Relaxed crystal structures

CoMoCl5 (C2221), relaxed in r2SCAN+U+rVV10:
{"group": "C222_1", "cell": {"a": 19.588, "b": 5.816, "c": 5.951}, "sites": [["Mo", "4a", -0.0003, 0, 0], ["Co", "4a", 0.2459, 0, 0], ["Cl", "4b", 0, 0.3322, 0.25], ["Cl", "8c", 0.0864, 0.8284, 0.2492], ["Cl", "8c", 0.1967, 0.2835, 0.2312]]}

RbCoCl4 (C2/c), relaxed in r2SCAN+U+rVV10:
{"group": "C2/c", "cell": {"a": 14.81, "b": 6.279, "c": 6.731, "beta": 110.07}, "sites": [["Rb", "4e", 0, 0.1643, 0.25], ["Co", "4c", 0.25, 0.25, 0], ["Cl", "8f", 0.1016, 0.3698, 0.9356], ["Cl", "8f", 0.1977, 0.0791, 0.6815]]}

CoReCl6 (P312), relaxed in r2SCAN+U+rVV10:
{"group": "P312", "cell": {"a": 6.096, "c": 5.781}, "sites": [["Re", "1a", 0, 0, 0], ["Co", "1c", "1/3", "2/3", 0], ["Cl", "6l", 0.3138, 0.323, 0.2328]]}
